Relaxed point defects in CuGeAsS (Cc)

Each is one defect in a periodic cell, named by the atoms that it adds and removes. Nearby atoms may have rearranged, and its site needn't be the most stable one. Unless it was free, the lattice is the bulk crystal's, which may come from another functional.

One S vacancy (As12Cu12Ge12S11, charge -2), loosely relaxed in r2SCAN:
47
Lattice="3.8545 -7.7124 5.4029 -3.8545 -7.7124 -5.4029 7.7112 -3.8562 -5.421" pbc="T T T"
As 3.862 -12.315 -9.409
As 1.874 -10.595 -6.819
As 5.86 -14.606 -6.666
S 5.802 -10.72 -6.693
As 5.74 -6.822 -6.723
Cu 3.851 -14.414 -5.437
Ge 3.809 -10.552 -5.422
Cu 7.688 -10.574 -5.352
Cu -0.016 -10.474 -5.422
Ge 0.09 -6.673 -5.426
Cu 3.784 -6.56 -5.429
As 7.726 -12.711 -4.214
S 3.929 -12.49 -4.102
As -0.005 -12.414 -4.056
S 0.043 -8.604 -4.08
S 7.772 -8.638 -4.072
As 3.853 -8.532 -4.102
S 3.906 -4.74 -4.061
As 3.993 -16.273 -3.967
Ge 6.286 -16.365 -2.883
Cu 5.869 -12.576 -2.764
Cu 1.929 -8.705 -2.757
Ge 2.028 -12.53 -2.742
Cu 9.646 -8.77 -2.704
Ge 5.829 -8.724 -2.725
Cu 5.786 -4.873 -2.684
Ge 1.968 -4.835 -2.696
Ge -1.86 -8.803 -2.629
Cu -1.541 -4.991 -2.367
S 2.019 -10.611 -1.498
As 1.948 -14.512 -1.374
S 5.804 -14.434 -1.389
As 5.799 -10.697 -1.362
S 9.685 -10.655 -1.371
S 5.846 -6.78 -1.4
S 1.954 -2.9 -1.36
As 1.89 -6.838 -1.322
Cu 0.029 -14.302 -0.08
Cu 3.84 -10.467 -0.064
Ge 7.765 -10.474 0.025
Ge 3.912 -6.685 -0.005
Ge 0.027 -2.778 0.036
Ge 0.21 -11.203 0.151
As 3.831 -12.384 1.334
S 3.946 -8.635 1.323
Ge 1.946 -8.755 2.639
Cu 5.841 -8.749 2.682

One As vacancy (As11Cu12Ge12S12, charge -3), loosely relaxed in r2SCAN:
47
Lattice="3.8545 -7.7124 5.4029 -3.8545 -7.7124 -5.4029 7.7112 -3.8562 -5.421" pbc="T T T"
As 3.887 -12.357 -9.4
Cu 5.701 -8.751 -8.12
Ge 1.718 -9.304 -7.469
S 5.859 -10.606 -6.761
As 5.778 -6.797 -6.75
As 5.861 -14.559 -6.708
Ge 3.576 -10.66 -5.738
Cu 0.288 -10.302 -5.703
Ge 0.06 -6.646 -5.416
Cu 3.836 -6.575 -5.403
Cu 7.703 -18.107 -5.344
Cu 3.945 -14.414 -5.324
As 3.913 -8.648 -4.258
As 0.146 -12.269 -4.222
As 7.729 -12.468 -4.113
S 0.075 -8.612 -4.131
S 7.849 -8.625 -4.09
S 4.012 -12.538 -4.001
S 3.916 -4.737 -4.024
As 3.955 -16.308 -3.885
S 7.578 -16.342 -3.877
Cu 2.023 -8.68 -2.861
Cu 5.772 -5.294 -2.897
Ge 2.098 -12.533 -2.762
Ge 5.84 -8.833 -2.815
Ge 1.928 -4.814 -2.7
Cu 5.906 -12.755 -2.638
Ge -1.804 -8.696 -2.599
S 2.101 -10.543 -1.539
S 9.735 -10.579 -1.418
S 5.914 -6.886 -1.352
As 1.94 -6.83 -1.387
S 1.973 -2.865 -1.368
S 5.794 -14.627 -1.293
As 1.878 -14.484 -1.335
As 5.829 -10.766 -1.345
Cu 3.881 -10.46 -0.056
Ge 7.778 -10.446 0.048
Cu 0.034 -6.645 0.001
Ge 3.945 -6.641 -0.04
Ge 0.053 -2.791 0.047
Ge 0.203 -10.743 0.085
S 3.914 -8.579 1.306
As 3.779 -12.366 1.357
Cu 2.106 -4.82 2.619
Ge 1.97 -8.67 2.694
Cu 5.768 -8.707 2.669

One As vacancy (As11Cu12Ge12S12, charge -1), loosely relaxed in r2SCAN:
47
Lattice="3.8545 -7.7124 5.4029 -3.8545 -7.7124 -5.4029 7.7112 -3.8562 -5.421" pbc="T T T"
As 3.852 -12.358 -9.426
Ge 2.163 -9.01 -7.988
S 5.796 -10.628 -6.766
As 5.79 -6.838 -6.763
As 5.799 -14.554 -6.732
Ge 3.581 -10.681 -5.648
Cu 3.886 -14.343 -5.357
Ge 0.112 -6.674 -5.446
Cu 3.881 -6.577 -5.399
Cu -0.335 -10.48 -5.196
As 3.87 -8.633 -4.218
S 7.85 -16.269 -4.097
As 0.076 -12.442 -4.059
As 7.726 -12.396 -4.058
S 0.073 -8.587 -4.069
S 7.818 -8.606 -4.085
As 4.009 -16.271 -3.995
S 3.989 -12.522 -3.973
S 3.931 -4.739 -4.032
Cu 5.765 -5.313 -2.917
Ge 5.812 -8.786 -2.809
Cu 2.008 -8.721 -2.774
Ge 2.085 -12.587 -2.711
Cu -1.85 -4.922 -2.708
Ge 1.986 -4.853 -2.701
Cu 5.871 -12.69 -2.634
Ge -1.867 -8.689 -2.641
S 5.884 -14.57 -1.358
As 5.815 -10.714 -1.353
S 2.019 -10.596 -1.423
S 9.732 -10.622 -1.372
As 1.923 -6.838 -1.352
S 1.969 -2.866 -1.406
As 1.943 -14.553 -1.343
S 5.875 -6.855 -1.347
Cu 0.033 -14.297 0.016
Ge 0.108 -10.527 -0.001
Cu 3.876 -10.455 -0.047
Ge 7.787 -10.476 0.018
Ge 3.926 -6.697 -0.023
Cu -0.001 -6.616 -0.005
Ge 0.046 -2.793 0.036
As 3.883 -12.395 1.317
S 3.953 -8.611 1.321
Cu 5.864 -8.723 2.633
Ge 2.017 -8.701 2.709
Cu 1.99 -4.898 2.701

One Cu vacancy (As12Cu11Ge12S12, charge -1), relaxed in r2SCAN:
47
Lattice="3.8545 -7.7124 5.4029 -3.8545 -7.7124 -5.4029 7.7112 -3.8562 -5.421" pbc="T T T"
As 3.987 -12.309 -9.651
As 5.788 -14.596 -6.772
As 1.961 -10.707 -6.789
S 5.876 -10.665 -6.825
As 5.804 -6.873 -6.77
Cu 3.863 -14.353 -5.431
Ge 3.946 -10.576 -5.426
Cu 0.044 -10.517 -5.42
Ge 0.027 -6.74 -5.4
Cu 3.873 -6.639 -5.436
S 7.762 -16.323 -4.064
S 3.93 -12.497 -4.08
As 7.712 -12.423 -4.076
S 7.811 -8.652 -4.088
As 3.881 -8.579 -4.079
S 3.96 -4.774 -4.092
As 3.83 -16.263 -4.031
As 0.031 -12.432 -4.03
S 0.123 -8.667 -4.046
Cu 5.932 -4.876 -2.825
Ge 5.869 -16.41 -2.73
Cu 5.801 -12.634 -2.718
Ge -1.848 -8.767 -2.737
Cu 1.992 -8.813 -2.691
Ge 5.876 -8.728 -2.727
Cu -1.924 -4.935 -2.728
Ge 2.024 -4.894 -2.717
Ge 2 -12.676 -2.631
S 5.837 -14.493 -1.376
S 1.992 -10.669 -1.353
As 5.784 -10.699 -1.351
S 9.702 -10.69 -1.354
S 5.885 -6.757 -1.45
S 2.014 -2.955 -1.386
As 1.963 -6.87 -1.348
As 1.76 -14.585 -1.133
Ge 0.056 -10.574 0.023
Cu 3.866 -10.492 0
Ge 7.787 -10.539 -0.018
Ge 3.952 -6.689 0.001
Cu 0.024 -6.647 -0.02
Ge 0.087 -2.834 0.008
As 3.875 -12.448 1.344
S 3.925 -8.63 1.348
Ge 1.969 -8.723 2.722
Cu 1.967 -4.99 2.72
Cu 5.784 -8.712 2.778

One Ge vacancy (As12Cu12Ge11S12, charge -4), loosely relaxed in r2SCAN:
47
Lattice="3.8545 -7.7124 5.4029 -3.8545 -7.7124 -5.4029 7.7112 -3.8562 -5.421" pbc="T T T"
As 3.808 -12.407 -9.368
Cu 5.749 -8.766 -8.1
As 1.898 -10.187 -7.302
S 5.865 -10.644 -6.767
As 5.801 -14.558 -6.687
As 5.766 -6.856 -6.694
Ge 3.636 -10.628 -5.67
Cu 0.219 -10.568 -5.645
Ge 0.118 -6.657 -5.441
Cu 3.785 -6.62 -5.406
Cu 3.895 -14.51 -5.234
As 3.887 -8.646 -4.185
S 7.796 -16.341 -4.095
As 0.042 -12.381 -4.093
S 0.066 -8.665 -4.138
S 3.927 -4.797 -4.059
S 3.958 -12.563 -3.955
As 7.708 -12.477 -4.049
S 7.793 -8.648 -4.042
As 4.226 -16.421 -3.763
Cu 1.968 -8.749 -2.806
Ge 2.044 -12.63 -2.715
Ge 5.808 -8.752 -2.731
Ge -1.837 -8.719 -2.666
Ge 1.987 -4.852 -2.736
Cu 5.841 -12.692 -2.582
Cu 5.732 -4.779 -2.534
S 9.689 -10.66 -1.369
S 2.014 -10.619 -1.44
As 1.94 -6.852 -1.369
S 2.005 -2.92 -1.442
As 1.931 -14.601 -1.339
S 5.782 -14.549 -1.299
As 5.812 -10.703 -1.325
S 5.899 -6.793 -1.33
Cu 0.023 -14.359 0.01
Cu 3.856 -10.505 -0.029
Cu 0.035 -6.667 0.027
Ge 3.934 -6.687 -0.006
Ge 0.128 -10.671 0.063
Ge 7.724 -10.451 0.132
Ge 0.084 -2.815 0.051
S 3.938 -8.625 1.322
As 3.812 -12.415 1.376
Cu 5.905 -8.735 2.555
Ge 1.977 -8.734 2.749
Cu 2.004 -4.896 2.726

One Ge vacancy (As12Cu12Ge11S12, charge -3, atomic moments summing to 0.7 μB), loosely relaxed in r2SCAN:
47
Lattice="3.8545 -7.7124 5.4029 -3.8545 -7.7124 -5.4029 7.7112 -3.8562 -5.421" pbc="T T T"
As 3.857 -12.418 -9.43
Cu 5.737 -8.785 -8.113
As 1.804 -10.298 -7.262
S 5.835 -10.651 -6.767
As 5.8 -14.578 -6.685
As 5.759 -6.859 -6.727
Ge 3.664 -10.55 -5.615
Cu 0.187 -10.521 -5.562
Ge 0.126 -6.661 -5.443
Cu 3.812 -6.585 -5.418
Cu 3.915 -14.48 -5.225
S 7.779 -16.355 -4.094
As 7.712 -12.485 -4.062
As 0.045 -12.387 -4.083
S 7.799 -8.655 -4.062
S 0.067 -8.645 -4.099
As 3.894 -8.583 -4.145
S 3.913 -4.769 -4.052
S 3.949 -12.507 -4.006
As 4.223 -16.411 -3.747
Cu 1.973 -8.748 -2.782
Ge 2.045 -12.611 -2.713
Ge -1.844 -8.739 -2.658
Ge 5.834 -8.746 -2.723
Ge 1.97 -4.856 -2.716
Cu 5.765 -4.871 -2.651
Cu 5.836 -12.702 -2.61
As 1.949 -14.597 -1.357
S 9.695 -10.661 -1.378
S 2.013 -10.621 -1.43
As 1.936 -6.853 -1.355
S 1.985 -2.915 -1.393
S 5.805 -14.556 -1.302
As 5.812 -10.712 -1.33
S 5.909 -6.784 -1.319
Cu 0.04 -14.345 -0.012
Cu 3.865 -10.505 -0.022
Cu 0.017 -6.676 0.016
Ge 3.936 -6.688 -0.002
Ge 0.065 -2.84 0.022
Ge 0.125 -10.684 0.062
Ge 7.73 -10.438 0.117
S 3.948 -8.627 1.328
As 3.807 -12.416 1.376
Cu 5.907 -8.765 2.578
Ge 1.984 -8.726 2.731
Cu 1.997 -4.902 2.717

One interstitial S atom (As12Cu12Ge12S13, charge -2), relaxed in r2SCAN:
49
Lattice="3.8545 -7.7124 5.4029 -3.8545 -7.7124 -5.4029 7.7112 -3.8562 -5.421" pbc="T T T"
As 3.835 -12.468 -9.487
Cu 5.708 -8.808 -8.147
Ge 5.762 -12.697 -8.048
As 1.861 -10.641 -6.772
S 5.678 -10.647 -6.806
As 5.622 -6.85 -6.811
As 5.729 -14.65 -6.688
S 1.878 -7.183 -6.045
Cu 7.447 -10.129 -5.545
Ge 7.663 -6.704 -5.453
Cu 3.82 -14.301 -5.366
Ge 3.79 -10.432 -5.383
Cu -0.007 -10.421 -5.33
Ge 7.688 -14.574 -5.216
Ge -0.025 -6.668 -5.153
Cu 3.902 -6.469 -5.25
As 8.229 -12.193 -4.65
S 7.893 -16.752 -4.326
As 3.92 -16.258 -4.053
As 0.126 -12.428 -4.053
S 3.997 -12.369 -4.141
S 4.067 -4.587 -4.096
S 7.75 -8.557 -4.018
As 3.866 -8.466 -3.95
As 0.027 -4.668 -3.878
S -0.021 -8.66 -3.846
Cu 6.149 -12.106 -3.271
S 6.86 -14.204 -3.112
Ge 5.999 -16.324 -2.763
Ge 2.115 -12.628 -2.672
Cu 1.96 -8.879 -2.586
Ge 5.845 -8.742 -2.614
Ge 2.132 -4.956 -2.649
Cu 5.855 -4.877 -2.642
S 9.829 -10.667 -1.569
As 2.129 -14.682 -1.435
As 5.932 -10.766 -1.374
S 5.817 -6.748 -1.35
S 2.052 -10.778 -1.343
S 1.96 -3.011 -1.251
As 1.826 -6.97 -1.157
Cu 0.127 -14.632 -0.28
Ge 7.953 -10.485 -0.072
Cu 3.967 -10.599 -0.035
Ge 3.915 -6.745 0.076
S 4.104 -8.719 1.35
Ge 2.081 -8.738 2.562
Cu 2.009 -4.879 2.631
Cu 5.943 -8.999 2.714

One interstitial As atom (As13Cu12Ge12S12, charge +1), loosely relaxed in r2SCAN:
49
Lattice="3.8545 -7.7124 5.4029 -3.8545 -7.7124 -5.4029 7.7112 -3.8562 -5.421" pbc="T T T"
As 3.813 -12.39 -9.418
Ge 1.811 -8.816 -7.79
As 5.846 -14.561 -6.791
S 5.818 -10.595 -6.8
As 1.865 -10.851 -6.591
As 5.779 -6.73 -6.621
Cu 3.96 -14.361 -5.384
Ge 3.923 -10.556 -5.373
Cu 3.713 -6.52 -5.414
Cu -0.058 -10.47 -5.291
Ge -0.173 -6.593 -5.216
S 8.238 -16.353 -4.659
As 7.765 -12.378 -4.199
S 3.999 -12.504 -4.056
S 7.814 -8.645 -4.062
As 3.937 -8.511 -4.127
As 3.882 -16.285 -4.014
As 0.012 -12.444 -4.019
S 0.014 -8.579 -4.01
S 3.944 -4.748 -4.006
As 7.584 -15.17 -2.819
Cu 1.986 -8.649 -2.845
Cu 5.926 -12.804 -2.704
Ge 2.049 -12.581 -2.739
Ge 5.876 -8.756 -2.708
Ge -1.897 -8.708 -2.672
Ge 2.03 -4.843 -2.655
Cu 5.789 -4.989 -2.646
Cu -1.852 -4.816 -2.608
S 2.178 -10.529 -1.593
As 1.9 -14.574 -1.395
As 5.85 -10.783 -1.392
S 9.664 -10.644 -1.423
As 1.951 -6.846 -1.342
S 5.913 -6.842 -1.338
S 2.029 -2.902 -1.343
S 5.532 -14.476 -1.081
Ge 0.278 -10.447 -0.297
Cu -0.061 -14.491 -0.129
Cu 3.927 -10.449 -0.08
Cu -0.008 -6.549 -0.069
Ge 7.792 -10.554 0.024
Ge 3.957 -6.684 -0.007
Ge 0.152 -2.828 0.089
S 3.96 -8.621 1.303
As 3.883 -12.27 1.439
Cu 5.799 -8.823 2.679
Ge 2.023 -8.689 2.651
Cu 1.951 -4.937 2.697

One interstitial As atom (As13Cu12Ge12S12, charge +3), loosely relaxed in r2SCAN:
49
Lattice="3.8545 -7.7124 5.4029 -3.8545 -7.7124 -5.4029 7.7112 -3.8562 -5.421" pbc="T T T"
As 3.844 -12.449 -9.485
Cu 5.712 -8.977 -8.097
As 5.811 -14.627 -6.787
S 5.864 -10.746 -6.766
As 1.906 -10.824 -6.721
As 5.76 -6.839 -6.705
Ge 0 -6.801 -5.532
Cu 7.7 -18.223 -5.403
Cu 3.907 -14.357 -5.445
Ge 3.914 -10.585 -5.42
Cu -0.012 -10.445 -5.436
Cu 3.763 -6.613 -5.419
As 3.824 -16.26 -4.062
S 3.964 -12.513 -4.114
As 0.027 -12.372 -4.096
As 7.665 -12.402 -4.077
S 7.815 -8.689 -4.068
S 0.075 -8.611 -4.104
As 3.926 -8.549 -4.125
As 0.202 -4.874 -4.061
S 3.973 -4.763 -4.102
S 7.578 -16.464 -3.994
Ge 2.041 -12.512 -2.779
Cu 1.978 -8.672 -2.83
Cu 5.785 -12.711 -2.729
Ge -1.857 -8.794 -2.733
Ge 5.886 -8.746 -2.721
Cu 5.805 -4.992 -2.725
Ge 5.724 -16.558 -2.648
Ge 2.157 -4.827 -2.601
S 2.11 -10.527 -1.574
S 5.799 -14.558 -1.399
As 1.845 -14.483 -1.394
As 5.849 -10.762 -1.399
S 9.709 -10.571 -1.359
S 5.902 -6.823 -1.395
S 2.004 -2.857 -1.388
As 1.977 -6.846 -1.34
Ge 0.086 -10.565 -0.014
Cu 3.989 -10.478 -0.031
Ge 7.786 -10.525 -0.004
Ge 3.99 -6.654 -0.021
Cu 0.037 -6.639 -0.028
Ge 0.105 -2.899 0.042
As 2.216 -10.99 1.398
S 3.972 -8.523 1.36
Cu 5.788 -8.717 2.692
Ge 1.947 -8.608 2.725
Cu 1.987 -4.947 2.655

One interstitial As atom (As13Cu12Ge12S12, charge -1), loosely relaxed in r2SCAN:
49
Lattice="3.8545 -7.7124 5.4029 -3.8545 -7.7124 -5.4029 7.7112 -3.8562 -5.421" pbc="T T T"
As 3.806 -12.421 -9.451
Ge 2.039 -8.955 -8.07
As 5.79 -14.679 -6.773
As 5.841 -6.959 -6.723
As 1.771 -10.828 -6.613
S 5.864 -10.996 -6.511
Ge 0.104 -6.701 -5.456
Cu 3.861 -6.607 -5.5
Cu 3.882 -14.384 -5.422
Ge 3.828 -10.624 -5.378
Cu -0.141 -10.531 -5.305
As 7.698 -12 -4.16
As 3.902 -8.556 -4.151
As 3.916 -16.331 -4.06
S 0.036 -8.62 -4.093
S 3.963 -4.802 -4.1
As -0.058 -12.488 -4.016
S 3.889 -12.543 -4.043
S 7.821 -8.52 -3.983
S 8.295 -14.903 -3.883
As 8.007 -17.074 -3.72
Cu 1.959 -8.667 -2.853
Cu 5.846 -12.63 -2.805
Ge 2.024 -4.826 -2.758
Ge 1.957 -12.587 -2.707
Cu 9.676 -8.926 -2.651
Ge -1.917 -8.844 -2.724
Ge 5.824 -8.771 -2.704
Cu 5.779 -4.97 -2.653
Cu -1.553 -5.271 -2.301
S 2.042 -10.548 -1.551
S 5.863 -14.551 -1.453
As 1.978 -14.601 -1.418
S 9.701 -10.768 -1.393
As 1.924 -6.801 -1.408
S 5.832 -6.842 -1.358
S 1.962 -2.911 -1.369
As 5.776 -10.762 -1.342
Ge 0.074 -10.032 -0.305
Cu 0.009 -14.502 -0.186
Cu 0.054 -6.23 -0.118
Ge 7.8 -10.585 -0.026
Cu 3.804 -10.536 -0.036
Ge 3.886 -6.731 0.007
Ge 0.059 -2.807 0.066
S 3.9 -8.669 1.311
As 3.834 -12.448 1.367
Ge 1.908 -8.856 2.631
Cu 5.799 -8.828 2.616

One interstitial As atom (As13Cu12Ge12S12, charge -3, atomic moments summing to 1.3 μB), loosely relaxed in r2SCAN:
49
Lattice="3.8545 -7.7124 5.4029 -3.8545 -7.7124 -5.4029 7.7112 -3.8562 -5.421" pbc="T T T"
As 3.962 -12.467 -9.438
Cu 5.8 -8.802 -8.01
S 5.774 -10.666 -6.771
As 1.939 -10.494 -6.776
As 5.691 -6.84 -6.769
As 5.597 -15.305 -6.356
Cu 0.008 -10.268 -5.453
Cu 7.614 -10.608 -5.41
Ge 3.893 -10.344 -5.436
Ge 7.685 -6.706 -5.398
Cu 3.781 -14.224 -5.271
Ge 0.122 -6.434 -5.28
Cu 3.972 -6.353 -5.26
As 5.66 -17.27 -4.841
As 7.676 -12.677 -4.199
As 0.051 -12.266 -4.169
S 3.976 -12.28 -4.106
S 7.743 -8.684 -4.12
S 0.08 -8.425 -4.095
As 3.964 -8.38 -4.059
S 3.991 -4.644 -3.826
As 3.649 -15.475 -3.223
Ge 2.023 -12.394 -2.785
Cu 1.975 -8.578 -2.84
Ge 6.057 -16.108 -2.66
Cu 5.835 -12.631 -2.738
Ge 5.886 -8.689 -2.65
Ge -1.758 -8.964 -2.561
Ge 2.046 -4.877 -2.601
Cu 5.963 -4.811 -2.593
S 9.886 -10.838 -1.869
S 1.942 -10.45 -1.563
As 2.188 -14.498 -1.53
As 5.902 -10.693 -1.4
As 1.891 -6.844 -1.256
S 5.886 -6.708 -1.334
S 1.97 -2.926 -1.286
S 5.902 -14.127 -1.023
Cu -0.057 -14.605 -0.247
Cu 3.836 -10.566 -0.248
Ge 0.082 -10.845 -0.071
Ge 3.927 -6.62 0
Ge 7.198 -10.26 0.646
S 0.939 -12.726 0.768
S 3.911 -8.704 1.115
As 3.89 -12.213 1.526
Cu 5.721 -9.313 2.297
Ge 2.012 -8.881 2.486
Cu 1.966 -4.983 2.463

One interstitial As atom (As13Cu12Ge12S12, charge +2, atomic moments summing to 0.7 μB), loosely relaxed in r2SCAN:
49
Lattice="3.8545 -7.7124 5.4029 -3.8545 -7.7124 -5.4029 7.7112 -3.8562 -5.421" pbc="T T T"
As 3.865 -12.45 -9.45
Cu 5.724 -8.91 -8.06
As 5.833 -14.62 -6.764
S 5.866 -10.718 -6.763
As 1.865 -10.824 -6.678
As 5.745 -6.84 -6.662
Ge -0.021 -6.801 -5.518
Cu 7.669 -18.229 -5.368
Cu 3.914 -14.368 -5.438
Ge 3.91 -10.586 -5.42
Cu -0.06 -10.474 -5.385
Cu 3.754 -6.583 -5.43
As 3.967 -8.542 -4.158
As 3.789 -16.27 -4.053
S 3.977 -12.519 -4.108
As -0.008 -12.397 -4.059
As 7.718 -12.432 -4.101
S 7.826 -8.692 -4.069
S 0.079 -8.62 -4.099
As 0.203 -4.87 -4.079
S 3.972 -4.757 -4.091
S 7.54 -16.494 -3.924
Cu 2.013 -8.616 -2.888
Cu 5.836 -12.739 -2.754
Ge 2.039 -12.5 -2.786
Ge -1.835 -8.785 -2.709
Ge 5.895 -8.746 -2.731
Cu 5.808 -4.971 -2.712
Ge 5.689 -16.578 -2.634
Ge 2.146 -4.79 -2.606
S 2.131 -10.488 -1.658
S 5.78 -14.566 -1.387
As 1.814 -14.459 -1.373
As 5.882 -10.774 -1.44
As 1.98 -6.823 -1.359
S 5.907 -6.82 -1.4
S 1.97 -2.832 -1.369
S 9.705 -10.602 -1.346
Cu 3.979 -10.492 -0.144
Ge 0.136 -10.626 -0.007
Ge 7.792 -10.526 -0.008
Cu 0.045 -6.648 -0.026
Ge 3.988 -6.643 -0.022
Ge 0.074 -2.888 0.071
As 2.226 -11.004 1.305
S 3.999 -8.53 1.288
Ge 2 -8.679 2.704
Cu 5.755 -8.692 2.708
Cu 1.954 -4.954 2.701

One interstitial As atom (As13Cu12Ge12S12, charge -2, atomic moments summing to 0.6 μB), loosely relaxed in r2SCAN:
49
Lattice="3.8545 -7.7124 5.4029 -3.8545 -7.7124 -5.4029 7.7112 -3.8562 -5.421" pbc="T T T"
As 3.833 -12.47 -9.387
Ge 5.821 -12.85 -8.05
As 5.897 -6.999 -6.739
As 5.689 -14.792 -6.598
As 1.75 -10.767 -6.618
S 5.808 -11.032 -6.486
Ge 0.293 -6.746 -5.512
Cu 3.909 -6.624 -5.543
Ge 3.804 -10.59 -5.383
Cu 3.761 -14.409 -5.31
Cu -0.127 -10.477 -5.251
As 7.723 -12.005 -4.222
S -0.024 -8.561 -4.05
As 3.872 -8.528 -4.143
S 3.957 -4.817 -4.125
As 3.871 -16.387 -4.002
As -0.088 -12.459 -3.998
S 3.843 -12.503 -4.037
S 7.809 -8.556 -3.98
S 8.439 -14.945 -3.938
As 8.037 -17.105 -3.754
Cu 5.845 -12.529 -2.887
Cu 1.919 -8.633 -2.862
Ge 2.011 -4.785 -2.78
Ge 5.933 -16.625 -2.697
Ge 1.929 -12.571 -2.687
Ge 5.801 -8.742 -2.701
Cu 5.754 -4.927 -2.652
Cu 9.654 -8.94 -2.615
Cu -1.512 -5.333 -2.317
S 6.021 -14.474 -1.657
S 2.018 -10.512 -1.574
As 2.075 -14.561 -1.402
S 9.731 -10.817 -1.388
As 1.905 -6.758 -1.427
As 5.761 -10.737 -1.345
S 5.792 -6.808 -1.348
S 1.979 -2.891 -1.336
Ge 0.031 -10.067 -0.303
Cu 0.07 -14.592 -0.198
Cu -0.002 -6.218 -0.176
Ge 7.806 -10.591 -0.035
Cu 3.774 -10.527 -0.047
Ge 3.842 -6.701 0.021
Ge 0.076 -2.82 0.086
As 3.85 -12.462 1.314
S 3.895 -8.651 1.304
Ge 1.904 -8.892 2.625
Cu 5.74 -8.809 2.661

One interstitial As atom (As13Cu12Ge12S12, charge -4, atomic moments summing to 0.7 μB), loosely relaxed in r2SCAN:
49
Lattice="3.8545 -7.7124 5.4029 -3.8545 -7.7124 -5.4029 7.7112 -3.8562 -5.421" pbc="T T T"
As 3.924 -12.461 -9.445
Cu 5.452 -8.787 -8.039
S 5.737 -10.648 -6.775
As 1.959 -10.497 -6.775
As 5.684 -6.818 -6.778
As 5.6 -15.354 -6.325
Cu 0.009 -10.26 -5.484
Cu 7.583 -10.627 -5.383
Ge 3.871 -10.381 -5.386
Ge 7.667 -6.715 -5.389
Cu 3.781 -14.252 -5.26
Ge 0.067 -6.45 -5.311
Cu 3.977 -6.287 -5.263
As 5.76 -17.291 -4.771
As 7.65 -12.691 -4.19
As 0.039 -12.25 -4.178
S 3.999 -12.301 -4.072
S 7.741 -8.704 -4.11
S 0.051 -8.432 -4.105
As 3.979 -8.357 -4.086
S 3.941 -4.627 -3.777
As 3.841 -15.486 -3.205
Cu 1.989 -8.522 -2.875
Ge 2.01 -12.425 -2.785
Cu 5.838 -12.602 -2.677
Ge 6.505 -16.166 -2.631
Ge 5.872 -8.698 -2.637
Ge 1.95 -4.865 -2.619
Cu 5.929 -4.819 -2.571
Ge -1.794 -8.948 -2.548
S 9.849 -10.887 -1.879
As 2.184 -14.593 -1.642
S 1.974 -10.408 -1.617
As 5.943 -10.654 -1.311
As 1.852 -6.825 -1.263
S 5.876 -6.722 -1.324
S 1.923 -2.915 -1.29
S 5.877 -14.114 -0.979
Cu 0.038 -14.717 -0.361
Ge 0.098 -10.796 -0.16
Cu 3.833 -10.608 -0.237
Ge 3.898 -6.607 -0.006
S 0.975 -12.716 0.598
Ge 7.264 -10.155 0.767
S 3.937 -8.705 1.093
As 3.736 -12.257 1.543
Cu 5.752 -9.159 2.386
Ge 2.026 -8.887 2.427
Cu 1.997 -5.016 2.489

One interstitial Cu atom (As12Cu13Ge12S12, charge +1), relaxed in r2SCAN:
49
Lattice="3.8545 -7.7124 5.4029 -3.8545 -7.7124 -5.4029 7.7112 -3.8562 -5.421" pbc="T T T"
As 3.881 -12.37 -9.454
S 5.877 -10.605 -6.798
As 5.808 -14.553 -6.749
As 1.94 -10.759 -6.699
As 5.808 -6.839 -6.747
Cu 3.876 -14.357 -5.423
Cu 0.012 -10.494 -5.389
Ge 3.966 -10.53 -5.412
Ge 0.146 -6.723 -5.372
Cu 3.9 -6.609 -5.397
Ge 7.737 -14.333 -5.345
S 4.027 -12.487 -4.124
As 0.01 -12.431 -4.054
As 3.911 -8.548 -4.06
S 3.958 -4.762 -4.052
As 3.822 -16.255 -4.023
S 7.661 -16.291 -3.956
As 7.725 -12.334 -4.018
S 0.086 -8.654 -4.045
S 7.818 -8.599 -4.048
Ge 2.084 -12.547 -2.831
Cu 1.971 -8.655 -2.761
Cu 5.83 -12.64 -2.676
Ge -1.846 -8.708 -2.677
Ge 5.884 -8.73 -2.693
Cu -1.918 -4.889 -2.741
Cu 5.825 -4.939 -2.709
Ge 5.74 -16.474 -2.597
Ge 2.058 -4.823 -2.642
S 2.08 -10.585 -1.519
As 1.993 -14.495 -1.352
S 5.883 -14.5 -1.353
S 5.863 -6.794 -1.371
As 5.82 -10.71 -1.327
S 9.732 -10.608 -1.345
As 1.937 -6.821 -1.316
S 2.008 -2.883 -1.331
Cu 0.05 -14.27 0.036
Cu 1.791 -12.349 -0.029
Cu 3.847 -10.536 -0.024
Ge 7.797 -10.538 0.033
Ge 3.939 -6.713 0.011
Cu 0.013 -6.572 0.008
Ge 0.072 -2.807 0.041
S 3.914 -8.656 1.344
As 3.923 -12.446 1.381
Cu 5.744 -8.788 2.698
Ge 2.005 -8.697 2.745
Cu 1.969 -4.915 2.729
